Relaxed structures from a DFT study of an adlayer of atomic H on Si-terminated hexagonal MoSi2(10-11)

They can include metastable forms and reference structures, such as a clean host or a free molecule. Learned potentials proposed many of the starting structures, and made any amorphous part.

A slab (H10Mo18Si42), relaxed in rev-vdW-DF2 with the first 27 atoms held:
70
Lattice="10.3614 0 0 -1.1248 10.3002 0 0 0 22.5" pbc="T T F"
Si 4.466 0.665 6
Si 9.451 2.389 6.018
Si 7.545 4.098 6
Si 2.169 5.822 6.018
Si 0.262 7.532 6
Si 5.248 9.255 6.018
Si 1.502 1.751 6.596
Si 4.58 5.184 6.596
Si 7.659 8.617 6.596
Si 7.383 1.099 7.139
Mo 5.476 2.832 7.148
Si 0.1 4.532 7.139
Mo 8.555 6.265 7.148
Si 3.179 7.965 7.139
Mo 1.273 9.699 7.148
Mo 9.818 0.487 7.717
Mo 2.536 3.92 7.717
Mo 5.614 7.354 7.717
Si 3.408 1.566 8.296
Mo 8.417 3.292 8.287
Si 6.487 4.999 8.296
Mo 1.134 6.726 8.287
Si -0.796 8.433 8.296
Mo 4.213 10.159 8.287
Si 0.491 2.657 8.839
Si 3.57 6.09 8.839
Si 6.649 9.524 8.839
Si 1.375 0.358 9.383
Si 6.375 2.114 9.417
Si 4.458 3.8 9.361
Si 9.441 5.538 9.396
Si 7.546 7.229 9.366
Si 2.151 8.946 9.393
Si 8.778 1.459 10.042
Si 1.491 4.891 10.045
Si 4.584 8.317 10.033
Si 4.264 0.809 10.486
Mo 5.451 5.964 10.481
Mo 2.341 2.509 10.609
Si 7.344 4.221 10.596
Si 0.09 7.611 10.567
Mo 8.511 9.38 10.591
Mo 9.788 3.654 11.061
Mo 2.559 7.047 11.108
Mo 6.671 0.215 11.171
Mo 5.242 3.039 11.588
Mo 8.343 6.449 11.562
Mo 1.08 9.87 11.602
Si 6.441 8.099 11.796
Si 0.234 1.259 11.872
Si 3.288 4.671 11.874
Si 3.438 9.235 12.134
Si 7.683 2.482 12.38
Si 0.344 5.826 12.374
Si 8.617 0.154 12.771
Si 1.267 3.545 12.784
Si 4.591 6.956 12.817
H 4.753 10.172 12.801
Si 3.183 1.537 12.857
Si 5.96 5.058 12.865
Si 9.287 8.375 12.858
H 4.771 1.989 13.052
H 0.481 8.896 13.091
H 7.46 5.607 13.194
H 0.705 6.142 13.809
H 7.895 2.63 13.868
H 1.129 3.128 14.217
H 7.3 10.091 14.209
H 2.942 1.853 14.299
H 9.012 8.652 14.305

A slab (H10Mo18Si42), relaxed in rev-vdW-DF2 with the first 27 atoms held:
70
Lattice="10.3614 0 0 -1.1248 10.3002 0 0 0 22.5" pbc="T T F"
Si 4.466 0.665 6
Si 9.451 2.389 6.018
Si 7.545 4.098 6
Si 2.169 5.822 6.018
Si 0.262 7.532 6
Si 5.248 9.255 6.018
Si 1.502 1.751 6.596
Si 4.58 5.184 6.596
Si 7.659 8.617 6.596
Si 7.383 1.099 7.139
Mo 5.476 2.832 7.148
Si 0.1 4.532 7.139
Mo 8.555 6.265 7.148
Si 3.179 7.965 7.139
Mo 1.273 9.699 7.148
Mo 9.818 0.487 7.717
Mo 2.536 3.92 7.717
Mo 5.614 7.354 7.717
Si 3.408 1.566 8.296
Mo 8.417 3.292 8.287
Si 6.487 4.999 8.296
Mo 1.134 6.726 8.287
Si -0.796 8.433 8.296
Mo 4.213 10.159 8.287
Si 0.491 2.657 8.839
Si 3.57 6.09 8.839
Si 6.649 9.524 8.839
Si 1.382 0.363 9.384
Si 6.371 2.087 9.394
Si 4.464 3.796 9.386
Si 9.447 5.528 9.402
Si 7.537 7.229 9.387
Si 2.172 8.964 9.39
Si 8.784 1.444 10.042
Si 1.495 4.888 10.037
Si 4.58 8.319 10.03
Si 4.282 0.796 10.505
Si 7.348 4.225 10.499
Si 0.081 7.66 10.495
Mo 2.351 2.524 10.615
Mo 5.438 5.952 10.607
Mo 8.518 9.381 10.611
Mo 6.694 0.17 11.077
Mo 9.752 3.619 11.126
Mo 2.489 7.063 11.077
Mo 5.297 3.004 11.609
Mo 8.376 6.439 11.609
Mo 1.096 9.865 11.595
Si 0.283 1.214 11.865
Si 3.349 4.669 11.86
Si 6.436 8.105 11.856
Si 7.663 2.338 12.193
Si 0.448 5.87 12.209
Si 3.506 9.239 12.177
Si 8.625 0.205 12.825
H 9.039 3.388 12.767
Si 1.285 3.629 12.811
Si 4.377 7.029 12.797
Si 3.193 1.518 12.866
Si 6.276 4.964 12.86
Si 9.37 8.386 12.864
H 4.764 1.987 13.089
H 7.847 5.434 13.087
H 0.583 8.85 13.076
H 1.073 3.186 14.226
H 4.205 6.568 14.213
H 7.264 9.98 14.208
H 2.887 1.894 14.284
H 5.991 5.317 14.287
H 9.085 8.751 14.289

A slab (H10Mo18Si42), relaxed in rev-vdW-DF2 with the first 27 atoms held:
70
Lattice="10.3614 0 0 -1.1248 10.3002 0 0 0 22.5" pbc="T T F"
Si 4.466 0.665 6
Si 9.451 2.389 6.018
Si 7.545 4.098 6
Si 2.169 5.822 6.018
Si 0.262 7.532 6
Si 5.248 9.255 6.018
Si 1.502 1.751 6.596
Si 4.58 5.184 6.596
Si 7.659 8.617 6.596
Si 7.383 1.099 7.139
Mo 5.476 2.832 7.148
Si 0.1 4.532 7.139
Mo 8.555 6.265 7.148
Si 3.179 7.965 7.139
Mo 1.273 9.699 7.148
Mo 9.818 0.487 7.717
Mo 2.536 3.92 7.717
Mo 5.614 7.354 7.717
Si 3.408 1.566 8.296
Mo 8.417 3.292 8.287
Si 6.487 4.999 8.296
Mo 1.134 6.726 8.287
Si -0.796 8.433 8.296
Mo 4.213 10.159 8.287
Si 0.491 2.657 8.839
Si 3.57 6.09 8.839
Si 6.649 9.524 8.839
Si 1.381 0.362 9.384
Si 6.369 2.081 9.411
Si 4.458 3.797 9.373
Si 9.451 5.541 9.396
Si 7.537 7.228 9.366
Si 2.156 8.971 9.391
Si 1.49 4.877 10.034
Si 4.564 8.327 10.039
Si 8.776 1.466 10.06
Si 4.298 0.784 10.517
Si 7.358 4.199 10.527
Mo 8.534 9.396 10.501
Mo 2.354 2.511 10.605
Mo 5.425 5.951 10.613
Si 0.077 7.624 10.56
Mo 2.498 7.075 11.04
Mo 9.798 3.65 11.056
Mo 6.739 0.168 11.185
Mo 5.27 3.016 11.584
Mo 8.33 6.454 11.593
Mo 1.083 9.877 11.606
Si 0.323 1.299 11.83
Si 6.407 8.082 11.829
Si 3.295 4.685 11.871
Si 3.467 9.22 12.207
Si 7.651 2.498 12.396
Si 0.398 5.835 12.359
Si 8.771 0.164 12.67
Si 9.208 8.446 12.736
Si 3.228 1.538 12.85
Si 1.296 3.564 12.783
Si 4.307 7.011 12.801
Si 6.246 4.958 12.855
H 7.849 5.374 13.044
H 4.8 2.041 13.092
H 0.287 9.025 13.219
H 0.666 6.123 13.819
H 8.34 9.418 13.834
H 7.988 2.65 13.862
H 1.165 3.154 14.218
H 4.175 6.592 14.234
H 2.95 1.828 14.292
H 5.994 5.306 14.289

A slab (H12Mo18Si42), relaxed in rev-vdW-DF2 with the first 27 atoms held:
72
Lattice="10.3614 0 0 -1.1248 10.3002 0 0 0 22.5" pbc="T T F"
Si 4.466 0.665 6
Si 9.451 2.389 6.018
Si 7.545 4.098 6
Si 2.169 5.822 6.018
Si 0.262 7.532 6
Si 5.248 9.255 6.018
Si 1.502 1.751 6.596
Si 4.58 5.184 6.596
Si 7.659 8.617 6.596
Si 7.383 1.099 7.139
Mo 5.476 2.832 7.148
Si 0.1 4.532 7.139
Mo 8.555 6.265 7.148
Si 3.179 7.965 7.139
Mo 1.273 9.699 7.148
Mo 9.818 0.487 7.717
Mo 2.536 3.92 7.717
Mo 5.614 7.354 7.717
Si 3.408 1.566 8.296
Mo 8.417 3.292 8.287
Si 6.487 4.999 8.296
Mo 1.134 6.726 8.287
Si -0.796 8.433 8.296
Mo 4.213 10.159 8.287
Si 0.491 2.657 8.839
Si 3.57 6.09 8.839
Si 6.649 9.524 8.839
Si 1.371 0.363 9.373
Si 6.364 2.108 9.397
Si 4.45 3.796 9.372
Si 9.443 5.542 9.397
Si 7.528 7.229 9.373
Si 2.16 8.975 9.397
Si 8.775 1.458 10.045
Si 1.493 4.891 10.044
Si 4.572 8.324 10.044
Si 4.284 0.753 10.549
Si 7.363 4.186 10.549
Si 0.08 7.62 10.549
Mo 2.349 2.505 10.593
Mo 5.428 5.938 10.593
Mo 8.507 9.372 10.593
Mo 6.723 0.209 11.054
Mo 9.802 3.642 11.054
Mo 2.519 7.075 11.054
Mo 5.261 3.016 11.567
Mo 8.34 6.45 11.567
Mo 1.058 9.883 11.567
Si 0.226 1.239 11.874
Si 3.304 4.672 11.874
Si 6.382 8.105 11.875
Si 7.663 2.419 12.379
Si 0.382 5.854 12.379
Si 3.461 9.287 12.379
Si 8.567 0.106 12.767
Si 1.285 3.54 12.768
Si 4.363 6.973 12.768
Si 3.159 1.514 12.858
Si 6.239 4.947 12.858
Si 9.317 8.38 12.858
H 4.746 2 13.051
H 7.825 5.433 13.05
H 0.542 8.866 13.05
H 7.946 2.635 13.85
H 0.665 6.07 13.85
H 3.743 9.503 13.851
H 1.152 3.144 14.208
H 4.231 6.577 14.208
H 7.311 10.012 14.208
H 2.926 1.816 14.304
H 6.005 5.248 14.304
H 9.084 8.682 14.304

A slab (H12Mo18Si42), relaxed in rev-vdW-DF2 with the first 27 atoms held:
72
Lattice="10.3614 0 0 -1.1248 10.3002 0 0 0 22.5" pbc="T T F"
Si 4.466 0.665 6
Si 9.451 2.389 6.018
Si 7.545 4.098 6
Si 2.169 5.822 6.018
Si 0.262 7.532 6
Si 5.248 9.255 6.018
Si 1.502 1.751 6.596
Si 4.58 5.184 6.596
Si 7.659 8.617 6.596
Si 7.383 1.099 7.139
Mo 5.476 2.832 7.148
Si 0.1 4.532 7.139
Mo 8.555 6.265 7.148
Si 3.179 7.965 7.139
Mo 1.273 9.699 7.148
Mo 9.818 0.487 7.717
Mo 2.536 3.92 7.717
Mo 5.614 7.354 7.717
Si 3.408 1.566 8.296
Mo 8.417 3.292 8.287
Si 6.487 4.999 8.296
Mo 1.134 6.726 8.287
Si -0.796 8.433 8.296
Mo 4.213 10.159 8.287
Si 0.491 2.657 8.839
Si 3.57 6.09 8.839
Si 6.649 9.524 8.839
Si 1.377 0.37 9.36
Si 6.353 2.101 9.41
Si 4.46 3.799 9.389
Si 9.443 5.524 9.414
Si 7.534 7.232 9.372
Si 2.162 8.985 9.413
Si 4.572 8.312 10.022
Si 8.762 1.479 10.059
Si 1.496 4.906 10.068
Mo 2.367 2.546 10.471
Si 7.374 4.22 10.518
Si 0.053 7.652 10.523
Si 4.247 0.798 10.578
Mo 5.422 5.943 10.594
Mo 8.476 9.402 10.62
Mo 6.662 0.187 11.086
Mo 2.483 7.093 11.128
Mo 9.829 3.626 11.214
Mo 5.313 3.026 11.614
Mo 8.351 6.47 11.581
Mo 1.035 9.913 11.586
Si 0.245 1.237 11.847
Si 3.359 4.68 11.814
Si 6.379 8.105 11.846
Si 7.683 2.415 12.285
Si 0.343 5.874 12.429
Si 3.435 9.304 12.361
H 6.227 0.177 12.764
Si 8.497 0.238 12.838
Si 2.908 1.63 12.827
Si 1.528 3.502 12.815
H 9.07 3.479 12.831
Si 6.267 5.001 12.849
H 1.898 6.945 12.761
Si 4.412 7.034 12.761
Si 9.312 8.426 12.851
H 7.826 5.524 13.096
H 0.539 8.874 13.064
H 4.387 2.194 13.211
H 0.519 5.895 13.929
H 3.578 9.385 13.862
H 4.199 6.65 14.19
H 7.116 9.969 14.2
H 5.978 5.301 14.288
H 9.039 8.787 14.278

A slab (H12Mo18Si42), relaxed in rev-vdW-DF2 with the first 27 atoms held:
72
Lattice="10.3614 0 0 -1.1248 10.3002 0 0 0 22.5" pbc="T T F"
Si 4.466 0.665 6
Si 9.451 2.389 6.018
Si 7.545 4.098 6
Si 2.169 5.822 6.018
Si 0.262 7.532 6
Si 5.248 9.255 6.018
Si 1.502 1.751 6.596
Si 4.58 5.184 6.596
Si 7.659 8.617 6.596
Si 7.383 1.099 7.139
Mo 5.476 2.832 7.148
Si 0.1 4.532 7.139
Mo 8.555 6.265 7.148
Si 3.179 7.965 7.139
Mo 1.273 9.699 7.148
Mo 9.818 0.487 7.717
Mo 2.536 3.92 7.717
Mo 5.614 7.354 7.717
Si 3.408 1.566 8.296
Mo 8.417 3.292 8.287
Si 6.487 4.999 8.296
Mo 1.134 6.726 8.287
Si -0.796 8.433 8.296
Mo 4.213 10.159 8.287
Si 0.491 2.657 8.839
Si 3.57 6.09 8.839
Si 6.649 9.524 8.839
Si 1.372 0.36 9.386
Si 6.37 2.101 9.412
Si 4.455 3.798 9.371
Si 9.448 5.54 9.393
Si 7.535 7.231 9.371
Si 2.157 8.965 9.389
Si 8.785 1.455 10.041
Si 1.495 4.881 10.032
Si 4.577 8.32 10.039
Si 4.274 0.8 10.498
Si 7.363 4.199 10.53
Mo 2.344 2.504 10.605
Mo 5.422 5.946 10.61
Si 0.075 7.623 10.553
Mo 8.516 9.376 10.583
Mo 9.801 3.641 11.049
Mo 2.509 7.059 11.031
Mo 6.686 0.212 11.174
Mo 5.263 3.028 11.575
Mo 8.342 6.436 11.567
Mo 1.089 9.873 11.594
Si 0.239 1.249 11.87
Si 3.298 4.689 11.874
Si 6.418 8.071 11.872
Si 3.45 9.207 12.18
Si 7.693 2.481 12.37
Si 0.379 5.842 12.351
Si 8.614 0.123 12.771
Si 1.289 3.555 12.772
Si 4.377 7.055 12.819
H 4.835 10.274 12.796
Si 3.19 1.54 12.862
Si 6.253 4.957 12.856
Si 9.285 8.362 12.862
H 4.754 2.049 13.08
H 7.843 5.412 13.059
H 0.49 8.873 13.071
H 0.702 6.129 13.802
H 7.947 2.586 13.858
H 1.161 3.172 14.216
H 4.158 6.571 14.219
H 7.338 10.098 14.222
H 2.921 1.838 14.303
H 5.983 5.314 14.285
H 9.03 8.645 14.311

A slab (H12Mo18Si42), relaxed in rev-vdW-DF2 with the first 27 atoms held:
72
Lattice="10.3614 0 0 -1.1248 10.3002 0 0 0 22.5" pbc="T T F"
Si 4.466 0.665 6
Si 9.451 2.389 6.018
Si 7.545 4.098 6
Si 2.169 5.822 6.018
Si 0.262 7.532 6
Si 5.248 9.255 6.018
Si 1.502 1.751 6.596
Si 4.58 5.184 6.596
Si 7.659 8.617 6.596
Si 7.383 1.099 7.139
Mo 5.476 2.832 7.148
Si 0.1 4.532 7.139
Mo 8.555 6.265 7.148
Si 3.179 7.965 7.139
Mo 1.273 9.699 7.148
Mo 9.818 0.487 7.717
Mo 2.536 3.92 7.717
Mo 5.614 7.354 7.717
Si 3.408 1.566 8.296
Mo 8.417 3.292 8.287
Si 6.487 4.999 8.296
Mo 1.134 6.726 8.287
Si -0.796 8.433 8.296
Mo 4.213 10.159 8.287
Si 0.491 2.657 8.839
Si 3.57 6.09 8.839
Si 6.649 9.524 8.839
Si 1.382 0.365 9.368
Si 6.362 2.099 9.402
Si 4.453 3.792 9.388
Si 9.45 5.531 9.391
Si 7.536 7.232 9.387
Si 2.168 8.963 9.408
Si 8.773 1.459 10.03
Si 1.504 4.895 10.043
Si 4.583 8.304 10.034
Si 4.264 0.772 10.521
Si 7.365 4.224 10.501
Si 0.068 7.675 10.501
Mo 2.357 2.523 10.598
Mo 5.441 5.937 10.592
Mo 8.486 9.391 10.619
Mo 6.677 0.19 11.102
Mo 9.777 3.618 11.062
Mo 2.487 7.072 11.161
Mo 5.3 2.998 11.601
Mo 8.382 6.445 11.602
Mo 1.06 9.897 11.582
Si 0.253 1.249 11.844
Si 3.362 4.643 11.868
Si 6.402 8.089 11.863
Si 7.739 2.449 12.214
Si 0.384 5.78 12.188
Si 3.438 9.308 12.391
H 6.188 0.112 12.764
Si 8.533 0.212 12.807
Si 1.323 3.636 12.816
H 1.788 6.85 12.792
Si 4.434 7.012 12.773
Si 3.163 1.534 12.852
Si 6.26 4.947 12.866
Si 9.345 8.424 12.859
H 4.737 1.996 13.077
H 7.821 5.452 13.083
H 0.557 8.901 13.084
H 3.614 9.346 13.895
H 1.085 3.093 14.192
H 4.243 6.639 14.208
H 7.187 10.062 14.217
H 2.9 1.86 14.29
H 5.986 5.252 14.306
H 9.038 8.804 14.275

A slab (H14Mo18Si42), relaxed in rev-vdW-DF2 with the first 27 atoms held:
74
Lattice="10.3614 0 0 -1.1248 10.3002 0 0 0 22.5" pbc="T T F"
Si 4.466 0.665 6
Si 9.451 2.389 6.018
Si 7.545 4.098 6
Si 2.169 5.822 6.018
Si 0.262 7.532 6
Si 5.248 9.255 6.018
Si 1.502 1.751 6.596
Si 4.58 5.184 6.596
Si 7.659 8.617 6.596
Si 7.383 1.099 7.139
Mo 5.476 2.832 7.148
Si 0.1 4.532 7.139
Mo 8.555 6.265 7.148
Si 3.179 7.965 7.139
Mo 1.273 9.699 7.148
Mo 9.818 0.487 7.717
Mo 2.536 3.92 7.717
Mo 5.614 7.354 7.717
Si 3.408 1.566 8.296
Mo 8.417 3.292 8.287
Si 6.487 4.999 8.296
Mo 1.134 6.726 8.287
Si -0.796 8.433 8.296
Mo 4.213 10.159 8.287
Si 0.491 2.657 8.839
Si 3.57 6.09 8.839
Si 6.649 9.524 8.839
Si 1.372 0.36 9.367
Si 6.365 2.107 9.41
Si 4.453 3.798 9.368
Si 9.45 5.544 9.395
Si 7.531 7.229 9.37
Si 2.158 8.968 9.411
Si 8.782 1.457 10.031
Si 1.496 4.888 10.043
Si 4.579 8.318 10.041
Si 4.271 0.775 10.518
Si 7.366 4.202 10.531
Si 0.063 7.635 10.533
Mo 2.342 2.505 10.593
Mo 5.423 5.938 10.587
Mo 8.495 9.377 10.586
Mo 9.803 3.639 11.038
Mo 6.69 0.222 11.146
Mo 2.49 7.077 11.141
Mo 5.263 3.025 11.566
Mo 8.349 6.45 11.566
Mo 1.059 9.904 11.567
Si 0.215 1.255 11.856
Si 3.298 4.643 11.872
Si 6.393 8.085 11.87
Si 7.704 2.496 12.367
Si 0.331 5.837 12.427
Si 3.417 9.312 12.411
H 6.096 0.106 12.778
Si 8.597 0.148 12.77
Si 3.161 1.547 12.849
Si 1.284 3.575 12.774
H 1.9 6.975 12.772
Si 4.414 7.018 12.768
Si 6.233 4.957 12.851
Si 9.292 8.399 12.852
H 4.729 2.052 13.071
H 7.815 5.439 13.053
H 0.492 8.922 13.066
H 7.938 2.601 13.859
H 0.488 5.94 13.932
H 3.567 9.31 13.918
H 1.136 3.159 14.207
H 4.212 6.63 14.198
H 7.292 10.092 14.21
H 2.908 1.828 14.297
H 5.983 5.261 14.296
H 9.035 8.684 14.3

A slab (H14Mo18Si42), relaxed in rev-vdW-DF2 with the first 27 atoms held:
74
Lattice="10.3614 0 0 -1.1248 10.3002 0 0 0 22.5" pbc="T T F"
Si 4.466 0.665 6
Si 9.451 2.389 6.018
Si 7.545 4.098 6
Si 2.169 5.822 6.018
Si 0.262 7.532 6
Si 5.248 9.255 6.018
Si 1.502 1.751 6.596
Si 4.58 5.184 6.596
Si 7.659 8.617 6.596
Si 7.383 1.099 7.139
Mo 5.476 2.832 7.148
Si 0.1 4.532 7.139
Mo 8.555 6.265 7.148
Si 3.179 7.965 7.139
Mo 1.273 9.699 7.148
Mo 9.818 0.487 7.717
Mo 2.536 3.92 7.717
Mo 5.614 7.354 7.717
Si 3.408 1.566 8.296
Mo 8.417 3.292 8.287
Si 6.487 4.999 8.296
Mo 1.134 6.726 8.287
Si -0.796 8.433 8.296
Mo 4.213 10.159 8.287
Si 0.491 2.657 8.839
Si 3.57 6.09 8.839
Si 6.649 9.524 8.839
Si 1.383 0.358 9.355
Si 6.367 2.108 9.399
Si 4.448 3.791 9.369
Si 9.445 5.539 9.398
Si 7.531 7.228 9.373
Si 2.162 8.972 9.412
Si 1.491 4.886 10.046
Si 4.577 8.322 10.025
Si 8.779 1.464 10.079
Si 4.292 0.768 10.534
Si 7.369 4.198 10.541
Si 0.062 7.634 10.535
Mo 2.365 2.514 10.57
Mo 5.42 5.933 10.582
Mo 8.502 9.388 10.597
Mo 9.816 3.623 11.048
Mo 6.737 0.21 11.056
Mo 2.486 7.086 11.143
Mo 5.259 3.022 11.57
Mo 8.348 6.456 11.573
Mo 1.061 9.894 11.57
Si 0.306 1.27 11.778
Si 6.344 8.054 11.838
Si 3.302 4.645 11.877
Si 7.605 2.436 12.354
Si 0.327 5.838 12.434
Si 3.508 9.362 12.366
Si 3.169 1.528 12.847
Si 1.293 3.57 12.768
H 1.894 6.977 12.772
Si 4.374 6.998 12.78
Si 6.226 4.952 12.854
Si 9.302 8.434 12.855
Si 7.305 10.272 12.858
H 4.752 2.009 13.058
H 7.813 5.425 13.05
H 0.523 8.923 13.072
H 9.599 1.053 13.215
H 7.996 2.608 13.805
H 0.498 5.926 13.937
H 3.742 9.458 13.858
H 1.165 3.179 14.209
H 4.187 6.621 14.214
H 7.025 9.707 14.221
H 2.917 1.826 14.291
H 5.972 5.28 14.293
H 9.076 8.729 14.308

A slab (H14Mo18Si42), relaxed in rev-vdW-DF2 with the first 27 atoms held:
74
Lattice="10.3614 0 0 -1.1248 10.3002 0 0 0 22.5" pbc="T T F"
Si 4.466 0.665 6
Si 9.451 2.389 6.018
Si 7.545 4.098 6
Si 2.169 5.822 6.018
Si 0.262 7.532 6
Si 5.248 9.255 6.018
Si 1.502 1.751 6.596
Si 4.58 5.184 6.596
Si 7.659 8.617 6.596
Si 7.383 1.099 7.139
Mo 5.476 2.832 7.148
Si 0.1 4.532 7.139
Mo 8.555 6.265 7.148
Si 3.179 7.965 7.139
Mo 1.273 9.699 7.148
Mo 9.818 0.487 7.717
Mo 2.536 3.92 7.717
Mo 5.614 7.354 7.717
Si 3.408 1.566 8.296
Mo 8.417 3.292 8.287
Si 6.487 4.999 8.296
Mo 1.134 6.726 8.287
Si -0.796 8.433 8.296
Mo 4.213 10.159 8.287
Si 0.491 2.657 8.839
Si 3.57 6.09 8.839
Si 6.649 9.524 8.839
Si 1.368 0.364 9.374
Si 6.371 2.102 9.412
Si 4.46 3.792 9.374
Si 9.438 5.518 9.41
Si 7.53 7.225 9.369
Si 2.16 8.973 9.407
Si 8.786 1.45 10.036
Si 1.492 4.905 10.031
Si 4.579 8.314 10.031
Si 4.278 0.775 10.517
Mo 2.352 2.552 10.508
Si 7.361 4.199 10.526
Si 0.059 7.636 10.51
Mo 5.425 5.943 10.591
Mo 8.496 9.37 10.591
Mo 6.685 0.214 11.147
Mo 2.485 7.094 11.125
Mo 9.808 3.62 11.192
Mo 5.283 3.029 11.587
Mo 8.357 6.448 11.574
Mo 1.052 9.898 11.599
Si 3.358 4.706 11.792
Si 0.193 1.198 11.876
Si 6.391 8.086 11.858
Si 7.643 2.429 12.419
Si 0.341 5.877 12.428
Si 3.45 9.28 12.396
Si 3.166 1.573 12.628
Si 1.477 3.583 12.695
H 6.1 0.139 12.784
Si 8.586 0.128 12.787
H 9.203 3.562 12.821
Si 6.274 4.997 12.826
H 1.893 6.95 12.758
Si 4.417 7.018 12.767
Si 9.295 8.392 12.848
H 0.516 8.844 13.048
H 7.831 5.518 13.096
H 4.495 2.255 13.256
H 7.777 2.443 13.928
H 0.523 5.868 13.931
H 3.554 9.32 13.906
H 1.728 2.966 14.066
H 4.193 6.585 14.181
H 7.237 10.014 14.207
H 5.993 5.238 14.278
H 9.056 8.691 14.296

A slab (H16Mo18Si42), relaxed in rev-vdW-DF2 with the first 27 atoms held:
76
Lattice="10.3614 0 0 -1.1248 10.3002 0 0 0 22.5" pbc="T T F"
Si 4.466 0.665 6
Si 9.451 2.389 6.018
Si 7.545 4.098 6
Si 2.169 5.822 6.018
Si 0.262 7.532 6
Si 5.248 9.255 6.018
Si 1.502 1.751 6.596
Si 4.58 5.184 6.596
Si 7.659 8.617 6.596
Si 7.383 1.099 7.139
Mo 5.476 2.832 7.148
Si 0.1 4.532 7.139
Mo 8.555 6.265 7.148
Si 3.179 7.965 7.139
Mo 1.273 9.699 7.148
Mo 9.818 0.487 7.717
Mo 2.536 3.92 7.717
Mo 5.614 7.354 7.717
Si 3.408 1.566 8.296
Mo 8.417 3.292 8.287
Si 6.487 4.999 8.296
Mo 1.134 6.726 8.287
Si -0.796 8.433 8.296
Mo 4.213 10.159 8.287
Si 0.491 2.657 8.839
Si 3.57 6.09 8.839
Si 6.649 9.524 8.839
Si 4.463 3.79 9.349
Si 1.372 0.363 9.37
Si 6.368 2.103 9.404
Si 9.436 5.536 9.406
Si 7.521 7.225 9.367
Si 2.158 8.965 9.408
Si 8.781 1.452 10.028
Si 4.571 8.32 10.036
Si 1.487 4.895 10.071
Si 4.264 0.772 10.518
Si 7.348 4.209 10.519
Si 0.065 7.646 10.515
Mo 2.349 2.528 10.589
Mo 5.43 5.948 10.568
Mo 8.496 9.374 10.584
Mo 6.688 0.213 11.129
Mo 9.775 3.649 11.145
Mo 2.487 7.07 11.151
Mo 5.278 3.021 11.568
Mo 8.343 6.468 11.569
Mo 1.067 9.896 11.572
Si 3.406 4.679 11.742
Si 0.19 1.17 11.853
Si 6.386 8.092 11.86
Si 7.63 2.442 12.4
Si 0.279 5.877 12.404
Si 3.421 9.31 12.41
H 6.1 0.105 12.764
Si 8.583 0.144 12.778
Si 3.171 1.559 12.841
Si 1.231 3.405 12.8
H 9.17 3.555 12.771
Si 6.228 4.974 12.839
H 1.875 6.922 12.773
Si 4.422 7.029 12.767
Si 9.311 8.412 12.844
H 4.744 2.064 13.077
H 2.38 4.551 13.14
H 7.793 5.498 13.068
H 0.517 8.919 13.073
H 7.785 2.447 13.907
H 0.489 5.799 13.902
H 3.584 9.317 13.917
H 0.941 2.958 14.199
H 4.212 6.628 14.193
H 7.239 10.043 14.202
H 2.929 1.854 14.292
H 5.974 5.246 14.29
H 9.045 8.714 14.287

A slab (H16Mo18Si42), relaxed in rev-vdW-DF2 with the first 27 atoms held:
76
Lattice="10.3614 0 0 -1.1248 10.3002 0 0 0 22.5" pbc="T T F"
Si 4.466 0.665 6
Si 9.451 2.389 6.018
Si 7.545 4.098 6
Si 2.169 5.822 6.018
Si 0.262 7.532 6
Si 5.248 9.255 6.018
Si 1.502 1.751 6.596
Si 4.58 5.184 6.596
Si 7.659 8.617 6.596
Si 7.383 1.099 7.139
Mo 5.476 2.832 7.148
Si 0.1 4.532 7.139
Mo 8.555 6.265 7.148
Si 3.179 7.965 7.139
Mo 1.273 9.699 7.148
Mo 9.818 0.487 7.717
Mo 2.536 3.92 7.717
Mo 5.614 7.354 7.717
Si 3.408 1.566 8.296
Mo 8.417 3.292 8.287
Si 6.487 4.999 8.296
Mo 1.134 6.726 8.287
Si -0.796 8.433 8.296
Mo 4.213 10.159 8.287
Si 0.491 2.657 8.839
Si 3.57 6.09 8.839
Si 6.649 9.524 8.839
Si 1.381 0.353 9.354
Si 6.383 2.088 9.393
Si 4.45 3.778 9.389
Si 9.44 5.539 9.393
Si 7.526 7.23 9.376
Si 2.164 8.967 9.402
Si 1.461 4.879 9.997
Si 4.581 8.309 10.025
Si 8.79 1.458 10.075
Si 4.274 0.763 10.509
Si 7.378 4.196 10.522
Si 0.064 7.632 10.527
Mo 2.382 2.516 10.579
Mo 5.429 5.919 10.594
Mo 8.502 9.389 10.594
Mo 9.819 3.612 11.047
Mo 2.493 7.081 11.129
Mo 6.701 0.23 11.152
Mo 5.262 3.038 11.639
Mo 8.373 6.445 11.576
Mo 1.07 9.885 11.569
Si 0.328 1.272 11.767
Si 3.215 4.685 11.804
Si 6.37 8.028 11.847
Si 7.65 2.489 12.361
Si 0.342 5.833 12.425
Si 3.431 9.293 12.395
H 6.117 0.094 12.779
Si 3.157 1.501 12.839
Si 1.291 3.567 12.769
Si 6.369 5.015 12.819
H 1.912 6.989 12.763
Si 4.409 6.997 12.765
Si 9.32 8.42 12.844
Si 7.377 10.259 12.839
H 4.383 3.966 12.923
H 4.797 1.896 13.011
H 7.956 5.476 13.092
H 0.535 8.915 13.071
H 9.624 1.064 13.215
H 8.002 2.539 13.831
H 0.521 5.933 13.927
H 3.585 9.309 13.903
H 1.2 3.162 14.209
H 4.211 6.551 14.179
H 7.032 9.718 14.194
H 2.982 1.809 14.294
H 6.075 5.284 14.263
H 9.082 8.718 14.295
